Relaxed structures from a DFT study of atomic F adsorbed on GaN(0001), with H on three in four of the top Ga atoms

They can include metastable forms and reference structures, such as a clean host or a free molecule. Learned potentials proposed many of the starting structures, and made any amorphous part.

A slab (FGa48H18N48, net moment 1 μB), relaxed in r2SCAN+rVV10 with the first 57 atoms held:
115
Lattice="11.0056 0 0 -5.5028 9.5311 0 0 0 28" pbc="T T F"
H 1.828 0.011 5
H -0.904 1.589 5
H 1.828 3.166 5
H 7.331 3.188 5
H 4.598 4.766 5
H 7.331 6.343 5
H 1.828 6.365 5
H -0.904 7.943 5
H 1.828 9.52 5
N 7.339 0.003 6.02
N 4.586 1.589 5.953
N 10.085 1.589 6.02
N 1.836 3.18 6.02
N 7.339 3.174 6.02
N -0.917 4.766 5.953
N 4.582 4.766 6.02
N -3.667 6.357 6.02
N 1.836 6.351 6.02
N -0.921 7.943 6.02
N 4.586 7.943 5.953
N -3.667 9.528 6.02
Ga 3.708 0.068 6.603
Ga 0.917 1.589 6.64
Ga 6.341 1.589 6.603
Ga 3.708 3.109 6.603
Ga -1.795 3.245 6.603
Ga 0.839 4.766 6.603
Ga 6.42 4.766 6.64
Ga -1.795 6.286 6.603
Ga 3.708 6.422 6.603
Ga 0.917 7.943 6.64
Ga 6.341 7.943 6.603
Ga 3.708 9.463 6.603
N 3.668 0 8.559
N 9.171 0 8.559
N 0.917 1.589 8.559
N 6.42 1.589 8.559
N -1.834 3.177 8.559
N 3.668 3.177 8.559
N 0.917 4.766 8.559
N 6.42 4.766 8.559
N -1.834 6.354 8.559
N 3.668 6.354 8.559
N -4.586 7.943 8.559
N 0.917 7.943 8.559
Ga 1.834 0 9.197
Ga 7.337 0 9.197
Ga -0.917 1.589 9.197
Ga 4.586 1.589 9.197
Ga 1.834 3.177 9.197
Ga 7.337 3.177 9.197
Ga -0.917 4.766 9.197
Ga 4.586 4.766 9.197
Ga -3.668 6.354 9.197
Ga 1.834 6.354 9.197
Ga -0.917 7.943 9.197
Ga 4.586 7.943 9.197
N 1.829 0.008 11.133
N -0.913 1.595 11.133
N 1.826 3.176 11.133
N 7.34 3.184 11.133
N -0.917 4.765 11.143
N 4.595 4.766 11.132
N -3.665 6.347 11.133
N 1.826 6.355 11.133
N -0.913 7.936 11.133
N 1.829 9.523 11.132
N 4.586 1.589 11.161
N 4.585 7.943 11.161
Ga 9.158 0.029 11.777
Ga 0.914 1.594 11.828
Ga 6.451 1.592 11.777
Ga -1.834 3.178 11.815
Ga 3.65 3.202 11.777
Ga 0.916 4.766 11.815
Ga 6.427 4.766 11.828
Ga 3.65 6.329 11.777
Ga -1.834 6.354 11.815
Ga -4.555 7.939 11.777
Ga 0.914 7.938 11.828
Ga -1.847 9.503 11.777
N 9.153 0.017 13.73
N 0.912 1.597 13.736
N 6.444 1.581 13.73
N 3.662 3.201 13.73
N 9.163 3.163 13.734
N 0.933 4.766 13.734
N 6.429 4.765 13.736
N 3.663 6.331 13.73
N -1.843 6.368 13.734
N -4.563 7.949 13.73
N 0.912 7.935 13.736
N -1.852 9.515 13.73
Ga 4.587 1.59 14.015
Ga 4.586 7.944 14.015
Ga -0.917 4.766 14.355
Ga 1.82 0.028 14.503
Ga -0.909 1.606 14.512
Ga 1.816 3.179 14.512
Ga 7.347 3.193 14.512
Ga 4.616 4.767 14.503
Ga -3.658 6.339 14.512
Ga 1.815 6.354 14.512
Ga -0.908 7.927 14.511
Ga 1.819 9.506 14.503
H 7.339 0.003 16.045
H 4.581 4.766 16.045
H 1.891 6.378 16.05
H -0.925 8.004 16.05
H -3.666 9.527 16.045
H 10.082 1.526 16.05
H 7.286 3.14 16.051
H 1.89 3.152 16.05
F -0.918 4.765 16.118
H 7.286 6.39 16.05

A slab (FGa48H18N48, net moment 1 μB), relaxed in r2SCAN+rVV10 with the first 57 atoms held:
115
Lattice="11.0056 0 0 -5.5028 9.5311 0 0 0 28" pbc="T T F"
H 1.828 0.011 5
H -0.904 1.589 5
H 1.828 3.166 5
H 7.331 3.188 5
H 4.598 4.766 5
H 7.331 6.343 5
H 1.828 6.365 5
H -0.904 7.943 5
H 1.828 9.52 5
N 7.339 0.003 6.02
N 4.586 1.589 5.953
N 10.085 1.589 6.02
N 1.836 3.18 6.02
N 7.339 3.174 6.02
N -0.917 4.766 5.953
N 4.582 4.766 6.02
N -3.667 6.357 6.02
N 1.836 6.351 6.02
N -0.921 7.943 6.02
N 4.586 7.943 5.953
N -3.667 9.528 6.02
Ga 3.708 0.068 6.603
Ga 0.917 1.589 6.64
Ga 6.341 1.589 6.603
Ga 3.708 3.109 6.603
Ga -1.795 3.245 6.603
Ga 0.839 4.766 6.603
Ga 6.42 4.766 6.64
Ga -1.795 6.286 6.603
Ga 3.708 6.422 6.603
Ga 0.917 7.943 6.64
Ga 6.341 7.943 6.603
Ga 3.708 9.463 6.603
N 3.668 0 8.559
N 9.171 0 8.559
N 0.917 1.589 8.559
N 6.42 1.589 8.559
N -1.834 3.177 8.559
N 3.668 3.177 8.559
N 0.917 4.766 8.559
N 6.42 4.766 8.559
N -1.834 6.354 8.559
N 3.668 6.354 8.559
N -4.586 7.943 8.559
N 0.917 7.943 8.559
Ga 1.834 0 9.197
Ga 7.337 0 9.197
Ga -0.917 1.589 9.197
Ga 4.586 1.589 9.197
Ga 1.834 3.177 9.197
Ga 7.337 3.177 9.197
Ga -0.917 4.766 9.197
Ga 4.586 4.766 9.197
Ga -3.668 6.354 9.197
Ga 1.834 6.354 9.197
Ga -0.917 7.943 9.197
Ga 4.586 7.943 9.197
N -0.917 1.591 11.137
N 4.59 1.593 11.139
N 1.845 3.181 11.128
N 7.328 3.179 11.137
N 4.595 4.758 11.134
N 7.335 6.345 11.137
N 1.831 6.361 11.133
N -0.908 7.943 11.134
N 1.817 9.53 11.131
N 1.84 0.005 11.15
N -0.918 4.765 11.167
N 4.58 7.938 11.161
Ga -4.57 7.927 11.745
Ga 3.704 0.005 11.784
Ga 9.137 0.017 11.758
Ga 0.921 1.617 11.768
Ga 6.416 1.591 11.825
Ga 3.679 3.175 11.821
Ga 9.143 3.161 11.776
Ga 0.949 4.768 11.779
Ga 6.416 4.757 11.833
Ga 3.653 6.315 11.778
Ga -1.844 6.381 11.781
Ga 0.918 7.944 11.831
N 9.145 0.013 13.714
N 0.929 1.614 13.709
N 6.434 1.592 13.743
N 3.664 3.198 13.737
N 0.943 4.769 13.736
N 6.424 4.767 13.746
N 3.653 6.335 13.735
N -1.85 6.365 13.74
N -4.58 7.936 13.749
N 0.91 7.944 13.743
N -1.821 9.513 13.736
N 9.168 3.154 13.756
Ga -0.908 4.766 14.025
Ga 4.555 7.941 14.023
Ga 1.848 0.025 14.114
Ga -0.901 1.569 14.348
Ga 7.295 0.003 14.501
Ga 4.597 1.616 14.489
Ga 1.869 3.189 14.498
Ga 7.303 3.174 14.508
Ga 4.6 4.75 14.497
Ga 7.333 6.307 14.503
Ga 1.819 6.383 14.497
Ga -0.896 7.94 14.496
H 1.795 3.158 16.041
H 4.585 4.819 16.042
H 1.834 6.342 16.043
H -3.671 6.423 16.047
H -0.968 7.921 16.044
H 1.882 9.504 16.043
F -0.686 1.311 16.098
H 7.387 3.205 16.052
H 1.383 0.346 16.278
H -3.496 9.438 16.301
